Relaxed structures from a DFT study of these cases:
- solid Si5H8Cl4 (SMILES Cl[SiH2][Si]([SiH2]Cl)([SiH2]Cl)[SiH2]Cl); molecular crystal, 1 formula unit per primitive cell
- gaseous Si5H8Cl4 (SMILES Cl[SiH2][Si]([SiH2]Cl)([SiH2]Cl)[SiH2]Cl); 1 formula unit per primitive cell

They can include metastable forms, forms that only their symmetry keeps from distorting, and reference structures, such as a clean host or a free molecule. Many lattices were held, and may come from another functional.

The crystal (Si5H8Cl4), relaxed in rev-vdW-DF2 with the lattice free:
{"group": "I-4", "cell": {"a": 9.078, "c": 6.946}, "sites": [["Cl", "8g", 0.1935, 0.7984, 0.0144], ["H", "8g", 0.0104, 0.3261, 0.6542], ["H", "8g", 0.027, 0.1569, 0.3791], ["Si", "2c", 0, 0.5, 0.25], ["Si", "8g", 0.0681, 0.3048, 0.4553]]}

A free molecule (4 Cl, 8 H and 5 Si atoms), relaxed in rev-vdW-DF2:
17
pbc="F F F"
H 2.464 0.591 -1.973
H 2.947 1.232 0.331
H -0.461 -2.909 -1.28
H -0.896 -1.115 -2.875
H -0.421 3.131 0.579
H -2.528 1.975 0.155
H -1.582 -0.812 2.674
H 0.476 -2.092 2.39
Cl 3.17 -1.617 -0.222
Cl -3.036 -1.602 -0.964
Cl -0.977 2.61 -2.225
Cl 0.843 0.609 3.411
Si 2.27 0.228 -0.539
Si -1.017 -1.536 -1.45
Si -1.088 2.064 -0.223
Si -0.165 -0.757 2.212
Si 0 0 0

A free molecule (4 Cl, 8 H and 5 Si atoms), relaxed in rev-vdW-DF2:
17
pbc="F F F"
H -0.342 1.993 2.481
H -1.67 2.663 0.542
H 1.736 -2.656 0.501
H 0.206 -2.199 2.347
H 0.856 1.636 -2.597
H 2.704 0.322 -1.695
H -2.341 -2.182 -0.705
H -2.49 -0.158 -2.059
Cl -2.821 0.512 2.121
Cl 2.618 -0.573 2.326
Cl 2.136 2.791 -0.262
Cl -0.446 -2.047 -2.905
Si -1.168 1.507 1.341
Si 1.107 -1.586 1.328
Si 1.503 1.136 -1.349
Si -1.559 -1.125 -1.407
Si -0.028 -0.033 -0.008
